Relaxed structures from a DFT study of the reaction O-SiMe2(NMe2)* + HCOOH → O-SiMe2(O2CH)* + HNMe2 (co-reactant's ligand exchange; following O-H* + SiMe2(NMe2)2 → O-SiMe2(NMe2)* + HNMe2; the grafted Si is bonded to one O of the surface) on α-cristobalite SiO2(101) with 4.9 single silanols per nm²

They can include metastable forms and reference structures, such as a clean host or a free molecule. Learned potentials proposed many of the starting structures, and made any amorphous part.

A slab (C5H29NO66Si33), relaxed in r2SCAN+rVV10 with the first 40 atoms held:
134
Lattice="12.8567 0 0 -2.0524 12.6918 0 0 0 27.5" pbc="T T F"
H 7.08 2.814 6
H 3.353 5.987 6
H -0.375 9.16 6
H 8.755 12.333 6
H 1.73 0.184 6.474
H 10.859 3.357 6.474
H 7.132 6.53 6.474
H 3.405 9.703 6.474
O 5.86 1.102 7.332
O 2.133 4.275 7.332
O 11.262 7.448 7.332
O 7.535 10.621 7.332
Si 6.589 2.542 7.355
Si 2.862 5.715 7.355
Si -0.866 8.888 7.355
Si 8.264 12.061 7.355
Si 2.254 0.295 7.843
O 9.267 0.518 7.773
Si 11.383 3.467 7.843
O 5.539 3.691 7.773
Si 7.656 6.64 7.843
O 1.812 6.864 7.773
Si 3.929 9.813 7.843
O 10.941 10.037 7.773
O 0 2.816 7.898
O 9.129 5.989 7.898
O 5.402 9.162 7.898
O 1.675 12.335 7.898
Si 5.232 0.017 8.345
O 2.383 1.84 8.29
Si 1.505 3.19 8.345
O 11.512 5.013 8.29
Si 10.634 6.363 8.345
O 7.785 8.186 8.29
Si 6.907 9.536 8.345
O 4.058 11.358 8.29
O 7.806 2.577 8.414
O 4.078 5.75 8.414
O 0.351 8.923 8.414
O 9.481 12.096 8.414
Si 9.108 1.722 8.846
O 10.408 2.678 8.863
Si 5.378 4.89 8.853
O 6.679 5.848 8.863
Si 1.65 8.065 8.854
O 2.953 9.02 8.864
Si 10.78 11.238 8.854
O -0.774 12.193 8.864
O 5.255 0.657 9.822
O 1.527 3.83 9.825
O 10.658 7.01 9.82
O 6.893 10.165 9.833
O 8.931 1.147 10.343
O 5.195 4.298 10.346
O 1.452 7.496 10.354
O 10.585 10.675 10.357
O 0.066 2.177 11.246
O 9.156 5.385 11.23
O 1.738 11.683 11.232
Si 4.575 0.409 11.257
Si 0.855 3.592 11.266
Si 9.971 6.785 11.256
O 5.456 8.541 11.319
Si 6.243 9.954 11.296
O 3.549 1.616 11.578
O -0.162 4.802 11.595
O 8.975 8.01 11.581
O 5.244 11.178 11.639
Si 9.403 1.398 11.869
Si 5.658 4.518 11.884
Si 1.924 7.695 11.892
Si 11.06 10.884 11.892
O 3.388 7.072 12.132
O -0.326 10.271 12.129
O 10.859 0.767 12.155
O 9.537 2.969 12.217
O 7.133 3.915 12.152
O 5.767 6.086 12.235
O 2.045 9.261 12.275
O -1.675 12.45 12.271
O 5.723 0.434 12.393
Si 12.408 1.139 12.387
O 2.015 3.605 12.396
Si 8.675 4.327 12.365
O 11.126 6.78 12.389
Si 4.929 7.456 12.412
O 7.429 9.987 12.396
Si 1.221 10.643 12.37
Si 3.334 2.73 12.736
Si -0.407 5.92 12.743
Si 8.74 9.112 12.747
O 8.323 0.664 12.817
O 4.608 3.722 12.828
O 0.861 6.919 12.837
O 10.013 10.106 12.847
Si 5.026 12.32 12.768
O -0.226 1.825 13.85
O 8.913 4.992 13.835
O 1.446 11.344 13.83
O 5.097 8.044 13.911
O 3.005 1.984 14.148
H 3.317 1.075 14.24
H 0.673 1.774 14.202
H 9.825 4.968 14.158
O -0.768 5.192 14.155
H 5.999 8.185 14.225
O 8.396 8.367 14.153
H 2.305 11.178 14.237
O 4.817 11.672 14.223
H -0.379 4.327 14.325
H 8.747 7.482 14.294
H 6.065 1.858 14.783
H 7.825 12.001 14.865
H 8.573 2.167 14.988
H 7.423 10.388 15.46
C 7.306 11.456 15.658
Si 5.513 11.889 15.726
C 6.073 1.495 15.819
H 5.261 0.775 15.941
C 8.46 1.831 16.025
N 7.354 0.881 16.179
H 9.391 1.378 16.359
H 5.865 2.345 16.475
H 4.466 9.802 16.458
H 8.268 2.712 16.645
H 7.785 11.674 16.613
C 4.518 10.818 16.858
H 3.494 11.178 16.984
H 7.222 0.885 17.833
H 4.98 10.774 17.846
O 7.128 1.027 18.845
O 6.961 12.492 18.864
C 8.145 0.423 19.431
H 8.107 0.55 20.524

A slab (C5H29NO66Si33), relaxed in r2SCAN+rVV10 with the first 40 atoms held:
134
Lattice="12.8567 0 0 -2.0524 12.6918 0 0 0 27.5" pbc="T T F"
H 7.08 2.814 6
H 3.353 5.987 6
H -0.375 9.16 6
H 8.755 12.333 6
H 1.73 0.184 6.474
H 10.859 3.357 6.474
H 7.132 6.53 6.474
H 3.405 9.703 6.474
O 5.86 1.102 7.332
O 2.133 4.275 7.332
O 11.262 7.448 7.332
O 7.535 10.621 7.332
Si 6.589 2.542 7.355
Si 2.862 5.715 7.355
Si -0.866 8.888 7.355
Si 8.264 12.061 7.355
Si 2.254 0.295 7.843
O 9.267 0.518 7.773
Si 11.383 3.467 7.843
O 5.539 3.691 7.773
Si 7.656 6.64 7.843
O 1.812 6.864 7.773
Si 3.929 9.813 7.843
O 10.941 10.037 7.773
O 0 2.816 7.898
O 9.129 5.989 7.898
O 5.402 9.162 7.898
O 1.675 12.335 7.898
Si 5.232 0.017 8.345
O 2.383 1.84 8.29
Si 1.505 3.19 8.345
O 11.512 5.013 8.29
Si 10.634 6.363 8.345
O 7.785 8.186 8.29
Si 6.907 9.536 8.345
O 4.058 11.358 8.29
O 7.806 2.577 8.414
O 4.078 5.75 8.414
O 0.351 8.923 8.414
O 9.481 12.096 8.414
Si 9.107 1.722 8.846
O 10.408 2.678 8.863
Si 5.378 4.89 8.853
O 6.679 5.848 8.864
Si 1.651 8.065 8.854
O 2.953 9.021 8.864
Si 10.781 11.239 8.853
O -0.774 12.194 8.864
O 5.258 0.664 9.818
O 1.53 3.831 9.825
O 10.652 7.005 9.824
O 6.888 10.172 9.831
O 8.927 1.141 10.34
O 5.194 4.292 10.343
O 1.459 7.496 10.355
O 10.591 10.673 10.355
O 0.075 2.175 11.243
O 9.171 5.372 11.248
O 1.759 11.679 11.229
Si 4.584 0.412 11.254
Si 0.862 3.591 11.268
Si 9.977 6.776 11.266
O 5.474 8.529 11.312
Si 6.246 9.952 11.296
O 3.549 1.61 11.578
O -0.154 4.8 11.601
O 8.978 7.997 11.601
O 5.233 11.158 11.659
Si 9.41 1.378 11.865
Si 5.665 4.507 11.879
Si 1.936 7.694 11.892
Si 11.073 10.883 11.888
O 10.87 0.752 12.133
O 7.138 3.899 12.14
O 3.401 7.072 12.132
O -0.311 10.272 12.126
O 9.54 2.947 12.222
O 5.778 6.074 12.23
O 2.058 9.26 12.275
O -1.66 12.449 12.267
O 5.737 0.451 12.383
Si 12.415 1.133 12.379
O 2.021 3.601 12.398
Si 8.679 4.306 12.372
O 11.139 6.781 12.392
Si 4.946 7.447 12.406
O 7.439 9.994 12.387
Si 1.236 10.643 12.367
Si 3.34 2.724 12.737
Si -0.395 5.921 12.748
Si 8.747 9.119 12.748
O 8.345 0.628 12.817
O 4.615 3.715 12.827
O 0.875 6.918 12.838
O 10.028 10.103 12.844
Si 5.024 12.316 12.776
O -0.231 1.816 13.845
O 1.46 11.346 13.826
O 8.901 4.954 13.85
O 5.131 8.036 13.904
O 3.019 1.975 14.15
H 3.31 1.059 14.227
H 0.665 1.765 14.203
H 9.81 4.932 14.181
O -0.753 5.199 14.163
H 6.038 8.161 14.209
O 8.386 8.411 14.169
H 2.34 11.226 14.204
O 4.764 11.689 14.231
H -0.356 4.34 14.342
H 8.789 7.561 14.371
H 6.319 1.9 14.843
H 8.058 1.778 15.176
H 7.611 12.576 15.203
H 7.526 10.816 15.274
C 7.071 1.81 15.638
C 7.185 11.736 15.755
Si 5.336 11.777 15.796
H 7.015 2.71 16.257
H 4.898 9.43 16.264
H 4.717 0.606 16.422
N 6.859 0.62 16.472
H 3.473 10.385 16.642
C 4.564 10.371 16.706
H 7.584 11.748 16.771
C 5.552 0.667 17.134
H 7.873 0.99 17.723
H 5.454 1.612 17.675
H 4.853 10.389 17.757
H 3.414 12.545 17.852
O 8.444 1.349 18.499
O 6.213 11.913 19.205
C 8.66 0.356 19.34
H 9.263 0.687 20.2

A slab (C5H29NO66Si33), relaxed in r2SCAN+rVV10 with the first 40 atoms held:
134
Lattice="12.8567 0 0 -2.0524 12.6918 0 0 0 27.5" pbc="T T F"
H 7.08 2.814 6
H 3.353 5.987 6
H -0.375 9.16 6
H 8.755 12.333 6
H 1.73 0.184 6.474
H 10.859 3.357 6.474
H 7.132 6.53 6.474
H 3.405 9.703 6.474
O 5.86 1.102 7.332
O 2.133 4.275 7.332
O 11.262 7.448 7.332
O 7.535 10.621 7.332
Si 6.589 2.542 7.355
Si 2.862 5.715 7.355
Si -0.866 8.888 7.355
Si 8.264 12.061 7.355
Si 2.254 0.295 7.843
O 9.267 0.518 7.773
Si 11.383 3.467 7.843
O 5.539 3.691 7.773
Si 7.656 6.64 7.843
O 1.812 6.864 7.773
Si 3.929 9.813 7.843
O 10.941 10.037 7.773
O 0 2.816 7.898
O 9.129 5.989 7.898
O 5.402 9.162 7.898
O 1.675 12.335 7.898
Si 5.232 0.017 8.345
O 2.383 1.84 8.29
Si 1.505 3.19 8.345
O 11.512 5.013 8.29
Si 10.634 6.363 8.345
O 7.785 8.186 8.29
Si 6.907 9.536 8.345
O 4.058 11.358 8.29
O 7.806 2.577 8.414
O 4.078 5.75 8.414
O 0.351 8.923 8.414
O 9.481 12.096 8.414
Si 9.106 1.721 8.849
O 10.408 2.676 8.863
Si 5.377 4.889 8.851
O 6.678 5.848 8.864
Si 1.651 8.065 8.855
O 2.952 9.022 8.864
Si 10.781 11.238 8.854
O -0.774 12.194 8.864
O 5.252 0.67 9.815
O 1.526 3.832 9.824
O 10.656 7.009 9.821
O 6.889 10.175 9.83
O 8.924 1.149 10.349
O 5.189 4.283 10.336
O 1.467 7.494 10.356
O 10.594 10.672 10.358
Si 4.568 0.427 11.248
O 0.056 2.188 11.245
O 9.161 5.38 11.236
O 1.74 11.695 11.223
Si 0.85 3.601 11.265
Si 9.97 6.784 11.259
O 5.449 8.548 11.302
Si 6.236 9.963 11.291
O 3.538 1.628 11.572
O -0.161 4.816 11.591
O 8.972 8.008 11.582
O 5.23 11.178 11.643
Si 9.395 1.391 11.879
Si 5.656 4.512 11.871
Si 1.93 7.706 11.896
Si 11.06 10.891 11.895
O 7.129 3.911 12.139
O 10.855 0.767 12.154
O 9.527 2.961 12.231
O 5.771 6.084 12.196
O 3.394 7.09 12.165
O -0.323 10.288 12.154
O 2.046 9.276 12.264
O -1.679 12.459 12.265
O 5.722 0.464 12.377
Si 12.403 1.147 12.385
O 2.006 3.613 12.398
Si 8.669 4.323 12.368
O 11.126 6.789 12.391
Si 4.946 7.457 12.4
O 7.423 9.992 12.389
Si 1.227 10.66 12.367
Si 3.328 2.74 12.734
Si -0.404 5.932 12.743
Si 8.734 9.117 12.742
O 8.326 0.641 12.831
O 4.601 3.733 12.822
O 0.861 6.935 12.837
O 10.009 10.11 12.845
Si 5.007 12.326 12.766
O -0.226 1.829 13.848
O 8.894 4.995 13.836
O 1.478 11.362 13.824
O 5.185 8.031 13.896
O 3 1.993 14.145
O 8.378 8.377 14.148
H 2.393 11.318 14.136
H 3.319 1.088 14.244
H 0.677 1.786 14.191
H 9.798 4.955 14.177
O -0.755 5.203 14.156
H 6.108 8.148 14.162
O 4.727 11.674 14.21
H -0.369 4.337 14.323
H 8.747 7.501 14.303
H 7.581 11.592 15.193
H 8.016 1.571 15.49
H 2.885 9.742 15.715
H 6.287 1.528 15.83
Si 5.234 11.953 15.779
H 6.902 10.112 15.863
H 4.557 9.245 15.967
C 6.912 11.199 15.964
C 7.249 1.082 16.096
C 3.717 9.761 16.43
H 2.145 12.002 16.618
N 4.088 11.128 16.811
H 7.337 11.448 16.938
H 7.459 1.293 17.145
H 3.409 9.198 17.316
C 2.945 11.862 17.357
H 5.317 0.143 17.726
H 4.917 10.777 18.219
H 2.523 11.303 18.197
O 5.305 10.482 19.119
O 6.011 12.618 19.157
C 5.92 11.52 19.656
H 6.354 11.261 20.634

A slab (C5H29NO66Si33), relaxed in r2SCAN+rVV10 with the first 40 atoms held:
134
Lattice="12.8567 0 0 -2.0524 12.6918 0 0 0 27.5" pbc="T T F"
H 7.08 2.814 6
H 3.353 5.987 6
H -0.375 9.16 6
H 8.755 12.333 6
H 1.73 0.184 6.474
H 10.859 3.357 6.474
H 7.132 6.53 6.474
H 3.405 9.703 6.474
O 5.86 1.102 7.332
O 2.133 4.275 7.332
O 11.262 7.448 7.332
O 7.535 10.621 7.332
Si 6.589 2.542 7.355
Si 2.862 5.715 7.355
Si -0.866 8.888 7.355
Si 8.264 12.061 7.355
Si 2.254 0.294 7.843
O 9.266 0.518 7.774
Si 11.383 3.467 7.843
O 5.539 3.691 7.774
Si 7.656 6.64 7.843
O 1.812 6.864 7.774
Si 3.929 9.813 7.843
O 10.942 10.037 7.774
O 0 2.816 7.898
O 9.129 5.989 7.898
O 5.402 9.162 7.898
O 1.675 12.335 7.898
Si 5.232 0.017 8.345
O 2.383 1.84 8.29
Si 1.505 3.19 8.345
O 11.512 5.013 8.29
Si 10.634 6.363 8.345
O 7.785 8.186 8.29
Si 6.907 9.536 8.345
O 4.058 11.358 8.29
O 7.806 2.577 8.414
O 4.078 5.75 8.414
O 0.351 8.923 8.414
O 9.48 12.096 8.414
Si 9.107 1.721 8.849
Si 10.775 11.238 8.85
O 10.408 2.677 8.864
Si 5.377 4.888 8.854
O 6.678 5.846 8.865
Si 1.652 8.069 8.863
O 2.957 9.018 8.862
O -0.775 12.189 8.865
O 5.282 0.656 9.821
O 1.53 3.825 9.828
O 10.657 7.006 9.823
O 6.909 10.163 9.831
O 8.928 1.149 10.348
O 5.183 4.284 10.341
O 10.53 10.67 10.341
O 1.472 7.552 10.387
Si 4.587 0.387 11.245
O 0.057 2.174 11.244
O 9.161 5.368 11.227
O 1.761 11.659 11.188
Si 0.863 3.58 11.271
Si 9.972 6.77 11.258
O 5.472 8.533 11.315
Si 6.255 9.951 11.288
O 3.551 1.593 11.542
O -0.136 4.804 11.609
O 8.968 7.987 11.594
O 5.255 11.175 11.61
Si 9.395 1.387 11.879
Si 5.64 4.495 11.882
Si 1.915 7.758 11.938
Si 11.047 10.869 11.861
O -0.338 10.243 12.013
O 7.123 3.912 12.144
O 10.855 0.762 12.156
O 9.525 2.958 12.234
O 5.729 6.064 12.227
O 3.381 7.142 12.204
O -1.681 12.433 12.249
O 5.725 0.421 12.396
Si 12.407 1.124 12.378
O 2.019 3.564 12.405
Si 8.665 4.317 12.363
O 11.125 6.765 12.393
Si 4.945 7.462 12.419
O 2.01 9.31 12.386
O 7.436 9.986 12.393
Si 1.172 10.698 12.368
Si 3.339 2.677 12.726
Si -0.396 5.924 12.75
Si 8.742 9.106 12.746
O 8.32 0.645 12.827
O 4.602 3.685 12.83
O 10.024 10.087 12.845
Si 5.028 12.299 12.753
O 0.853 6.943 12.855
O 1.247 11.538 13.744
O -0.209 1.795 13.847
O 8.896 4.997 13.83
O 5.208 8.037 13.915
H 3.159 0.902 14.05
O 3.044 1.867 14.111
H 0.701 1.757 14.171
H 9.807 4.969 14.153
O -0.745 5.193 14.166
H 6.132 8.198 14.153
O 8.386 8.374 14.16
O 4.856 11.573 14.175
H -0.37 4.319 14.315
H 8.722 7.48 14.29
H 1.913 11.331 14.504
H 3.509 9.221 15.027
H 5.379 1.384 15.424
H 1.805 9.18 15.502
Si 4.322 11.825 15.704
H 7.107 1.458 15.753
C 2.794 9.562 15.775
N 2.757 11.033 15.818
C 6.18 0.947 16.024
H 5.684 9.967 16.515
H 3.064 9.141 16.75
H 0.834 11.101 16.655
C 5.559 11.009 16.826
H 6.535 11.493 16.759
H 1.765 12.59 16.843
C 1.831 11.502 16.859
H 5.976 1.168 17.073
H 5.215 11.051 17.862
H 2.136 11.171 17.858
H 5.619 9.07 18.388
O 5.442 8.354 19.023
O 3.588 9.581 19.406
C 4.279 8.623 19.625
H 4.044 7.833 20.351

A slab (C3H22O66Si33), relaxed in r2SCAN+rVV10 with the first 40 atoms held:
124
Lattice="12.8567 0 0 -2.0524 12.6918 0 0 0 27.5" pbc="T T F"
H 7.08 2.814 6
H 3.353 5.987 6
H -0.375 9.16 6
H 8.755 12.333 6
H 1.73 0.184 6.474
H 10.859 3.357 6.474
H 7.132 6.53 6.474
H 3.405 9.703 6.474
O 5.86 1.102 7.332
O 2.133 4.275 7.332
O 11.262 7.448 7.332
O 7.535 10.621 7.332
Si 6.589 2.542 7.355
Si 2.862 5.715 7.355
Si -0.866 8.888 7.355
Si 8.264 12.061 7.355
Si 2.254 0.295 7.843
O 9.267 0.518 7.773
Si 11.383 3.467 7.843
O 5.539 3.691 7.773
Si 7.656 6.64 7.843
O 1.812 6.864 7.773
Si 3.929 9.813 7.843
O 10.941 10.037 7.773
O 0 2.816 7.898
O 9.129 5.989 7.898
O 5.402 9.162 7.898
O 1.675 12.335 7.898
Si 5.232 0.017 8.345
O 2.383 1.84 8.29
Si 1.505 3.19 8.345
O 11.512 5.013 8.29
Si 10.634 6.363 8.345
O 7.785 8.186 8.29
Si 6.907 9.536 8.345
O 4.058 11.358 8.29
O 7.806 2.577 8.414
O 4.078 5.75 8.414
O 0.351 8.923 8.414
O 9.481 12.096 8.414
Si 9.109 1.721 8.85
O 10.408 2.679 8.863
Si 5.378 4.891 8.851
O 6.678 5.849 8.863
Si 1.651 8.065 8.857
O 2.952 9.022 8.862
Si 10.777 11.237 8.851
O -0.774 12.189 8.865
O 5.216 0.642 9.836
O 1.528 3.851 9.811
O 10.662 7.019 9.817
O 6.929 10.166 9.828
O 5.201 4.288 10.34
O 10.546 10.666 10.343
O 8.945 1.157 10.357
O 1.474 7.493 10.358
O 0.116 2.173 11.24
O 9.172 5.386 11.221
Si 4.587 0.448 11.309
Si 0.863 3.61 11.254
Si 9.978 6.79 11.253
O 5.421 8.592 11.3
Si 6.251 9.98 11.275
O 1.754 11.726 11.376
O -0.182 4.8 11.578
O 8.968 8.006 11.583
O 5.284 11.24 11.557
O 3.591 1.671 11.661
Si 9.439 1.407 11.88
Si 5.677 4.549 11.866
Si 1.93 7.708 11.901
Si 11.059 10.863 11.867
O -0.34 10.207 12.038
O 7.144 3.937 12.149
O 10.902 0.792 12.156
O 9.549 2.978 12.229
O 5.802 6.129 12.157
O 3.399 7.096 12.171
O -1.652 12.427 12.241
O 2.034 9.27 12.284
O 5.786 0.489 12.4
Si 12.462 1.131 12.379
O 2.026 3.674 12.37
Si 8.689 4.337 12.363
O 11.13 6.789 12.389
Si 4.948 7.481 12.389
O 7.416 9.988 12.399
Si 1.171 10.63 12.426
Si -0.405 5.919 12.731
Si 8.734 9.117 12.739
Si 5.071 12.336 12.725
O 8.38 0.654 12.846
Si 3.341 2.824 12.78
O 4.626 3.808 12.848
O 0.868 6.909 12.831
O 10.007 10.106 12.843
O -0.14 1.803 13.842
O 8.927 5.017 13.828
O 5.206 8.036 13.894
O 1.177 11.197 13.936
H 9.843 4.99 14.143
O -0.763 5.184 14.143
H 6.136 8.125 14.145
O 8.381 8.372 14.149
O 4.858 11.561 14.116
H 0.777 1.784 14.156
O 2.946 2.2 14.22
H -0.373 4.316 14.298
H 8.737 7.485 14.278
H 1.885 11.75 14.289
H 3.559 1.595 14.682
O 4.703 0.484 15.397
Si 5.019 11.347 15.712
H 4.053 9.127 15.838
H 7.158 10.161 15.767
H 7.396 11.908 15.765
C 5.599 0.859 16.133
H 2.805 10.346 16.09
C 6.782 11.103 16.173
C 3.837 10.081 16.324
O 6.673 0.174 16.426
H 5.577 1.84 16.625
H 6.918 11.083 17.256
H 3.925 9.948 17.405

A slab (C3H22O66Si33), relaxed in r2SCAN+rVV10 with the first 40 atoms held:
124
Lattice="12.8567 0 0 -2.0524 12.6918 0 0 0 27.5" pbc="T T F"
H 7.08 2.814 6
H 3.353 5.987 6
H -0.375 9.16 6
H 8.755 12.333 6
H 1.73 0.184 6.474
H 10.859 3.357 6.474
H 7.132 6.53 6.474
H 3.405 9.703 6.474
O 5.86 1.102 7.332
O 2.133 4.275 7.332
O 11.262 7.448 7.332
O 7.535 10.621 7.332
Si 6.589 2.542 7.355
Si 2.862 5.715 7.355
Si -0.866 8.888 7.355
Si 8.264 12.061 7.355
Si 2.254 0.295 7.843
O 9.267 0.518 7.773
Si 11.383 3.467 7.843
O 5.539 3.691 7.773
Si 7.656 6.64 7.843
O 1.812 6.864 7.773
Si 3.929 9.813 7.843
O 10.941 10.037 7.773
O 0 2.816 7.898
O 9.129 5.989 7.898
O 5.402 9.162 7.898
O 1.675 12.335 7.898
Si 5.232 0.017 8.345
O 2.383 1.84 8.29
Si 1.505 3.19 8.345
O 11.512 5.013 8.29
Si 10.634 6.363 8.345
O 7.785 8.186 8.29
Si 6.907 9.536 8.345
O 4.058 11.358 8.29
O 7.806 2.577 8.414
O 4.078 5.75 8.414
O 0.351 8.923 8.414
O 9.481 12.096 8.414
Si 9.109 1.721 8.849
Si 10.78 11.237 8.849
O 10.408 2.678 8.864
Si 5.377 4.893 8.857
O 6.681 5.846 8.864
Si 1.645 8.064 8.85
O 2.953 9.015 8.865
O -0.773 12.192 8.864
O 5.236 0.628 9.844
O 1.542 3.849 9.812
O 10.643 7.008 9.824
O 6.961 10.148 9.833
O 1.397 7.496 10.34
O 10.575 10.659 10.339
O 8.945 1.144 10.351
O 5.19 4.34 10.366
O 0.132 2.144 11.21
Si 4.62 0.382 11.315
Si 0.885 3.577 11.252
O 9.217 5.349 11.261
Si 10.004 6.765 11.282
O 5.484 8.506 11.27
Si 6.306 9.9 11.28
O 1.811 11.646 11.346
O -0.161 4.754 11.598
O 5.295 11.129 11.574
O 3.614 1.584 11.694
O 8.99 7.965 11.651
Si 9.456 1.367 11.871
Si 5.677 4.529 11.902
Si 1.928 7.651 11.86
Si -1.755 10.857 11.858
O 3.402 7.005 11.964
O -0.302 10.183 12.035
O 10.925 0.756 12.124
O 7.151 3.911 12.117
O -1.598 12.422 12.227
O 9.544 2.93 12.253
O 5.781 6.086 12.329
O 2.075 9.2 12.3
O 5.818 0.393 12.412
Si 12.483 1.107 12.355
O 2.053 3.608 12.365
Si 8.693 4.297 12.381
O 11.184 6.767 12.385
Si 4.906 7.442 12.355
O 7.446 9.916 12.422
Si 1.218 10.573 12.416
Si -0.374 5.878 12.748
Si 5.112 12.248 12.718
O 8.414 0.573 12.829
Si 3.356 2.753 12.793
O 0.917 6.848 12.836
Si 8.802 9.101 12.798
O 10.041 10.134 12.835
O 4.649 3.725 12.86
O -0.14 1.79 13.817
O 5.026 8.072 13.85
O 8.858 4.946 13.862
O 1.249 11.161 13.919
H 4.731 8.982 13.957
O 4.942 11.464 14.13
H 0.768 1.756 14.154
O 2.953 2.142 14.237
H 9.762 5.057 14.184
O -0.728 5.152 14.162
H -0.394 4.257 14.291
O 8.689 8.459 14.278
H 1.987 11.67 14.273
H 8.218 7.625 14.365
H 3.562 1.526 14.688
H 7.663 12.412 15.238
O 4.83 0.5 15.38
H 7.609 10.688 15.621
Si 5.38 11.668 15.693
C 5.78 1.096 15.854
C 7.204 11.667 15.891
O 6.953 0.57 16.112
H 5.737 2.163 16.107
H 4.773 9.439 16.481
H 3.381 10.527 16.559
C 4.457 10.457 16.726
H 7.499 11.884 16.92
H 4.653 10.613 17.788

A slab (C3H22O66Si33), relaxed in r2SCAN+rVV10 with the first 40 atoms held:
124
Lattice="12.8567 0 0 -2.0524 12.6918 0 0 0 27.5" pbc="T T F"
H 7.08 2.814 6
H 3.353 5.987 6
H -0.375 9.16 6
H 8.755 12.333 6
H 1.73 0.184 6.474
H 10.859 3.357 6.474
H 7.132 6.53 6.474
H 3.405 9.703 6.474
O 5.86 1.102 7.332
O 2.133 4.275 7.332
O 11.262 7.448 7.332
O 7.535 10.621 7.332
Si 6.589 2.542 7.355
Si 2.862 5.715 7.355
Si -0.866 8.888 7.355
Si 8.264 12.061 7.355
Si 2.254 0.295 7.843
O 9.267 0.518 7.773
Si 11.383 3.467 7.843
O 5.539 3.691 7.773
Si 7.656 6.64 7.843
O 1.812 6.864 7.773
Si 3.929 9.813 7.843
O 10.941 10.037 7.773
O 0 2.816 7.898
O 9.129 5.989 7.898
O 5.402 9.162 7.898
O 1.675 12.335 7.898
Si 5.232 0.017 8.345
O 2.383 1.84 8.29
Si 1.505 3.19 8.345
O 11.512 5.013 8.29
Si 10.634 6.363 8.345
O 7.785 8.186 8.29
Si 6.907 9.536 8.345
O 4.058 11.358 8.29
O 7.806 2.577 8.414
O 4.078 5.75 8.414
O 0.351 8.923 8.414
O 9.481 12.096 8.414
Si 9.107 1.723 8.839
O 10.41 2.676 8.865
Si 5.378 4.89 8.853
O 6.679 5.848 8.863
Si 1.65 8.065 8.859
O 2.953 9.02 8.863
Si 10.777 11.238 8.852
O -0.774 12.19 8.865
O 5.261 0.628 9.839
O 1.538 3.819 9.829
O 10.666 7.016 9.819
O 6.918 10.163 9.832
O 8.908 1.146 10.329
O 5.201 4.291 10.343
O 1.458 7.508 10.364
O 10.542 10.685 10.351
O 9.209 5.351 11.213
Si 4.608 0.403 11.293
O 0.143 2.138 11.288
Si 0.895 3.572 11.282
Si 10.001 6.761 11.26
O 5.475 8.535 11.307
Si 6.266 9.944 11.29
O 1.746 11.694 11.31
O 3.61 1.631 11.612
O -0.144 4.763 11.606
O 8.982 7.964 11.61
O 5.274 11.174 11.62
Si 9.432 1.378 11.837
Si 5.699 4.513 11.87
Si 1.933 7.696 11.906
Si 11.062 10.856 11.875
O -0.331 10.207 12.02
O 10.881 0.701 12.052
O 7.175 3.903 12.107
O 3.406 7.078 12.122
O 9.588 2.941 12.206
O 5.8 6.083 12.212
Si 8.718 4.297 12.347
O 2.027 9.25 12.33
O -1.663 12.409 12.311
O 5.766 0.412 12.426
Si 12.413 1.102 12.384
O 2.06 3.608 12.404
O 11.159 6.758 12.389
Si 4.95 7.446 12.397
O 7.446 9.97 12.4
Si 1.186 10.624 12.401
Si -0.38 5.889 12.749
O 8.371 0.652 12.812
Si 3.388 2.751 12.764
O 4.669 3.731 12.844
O 0.89 6.882 12.842
Si 8.753 9.086 12.753
Si 5.077 12.305 12.759
O 10.027 10.076 12.85
O -0.28 1.815 13.837
O 8.938 4.967 13.816
O 5.132 8.022 13.9
O 1.328 11.228 13.898
H 1.246 12.178 14.031
O 3.155 1.997 14.19
H 9.836 4.909 14.171
O -0.732 5.156 14.161
H 6.038 8.156 14.204
O 8.403 8.38 14.179
O 4.995 11.609 14.203
H -0.377 4.269 14.291
H 8.753 7.496 14.338
H 11.92 1.521 14.51
H 2.244 2.01 14.505
H 7.88 12.041 14.679
C 9.746 0.213 15.338
O 10.548 1.111 15.471
Si 5.285 11.756 15.798
O 8.593 0.202 15.976
H 6.774 9.804 15.954
H 5.632 0.769 16.188
H 5.097 9.376 16.301
C 5.863 10.138 16.459
H 2.978 11.844 16.564
C 3.842 12.507 16.65
H 6.074 10.197 17.529
H 4.039 12.682 17.709
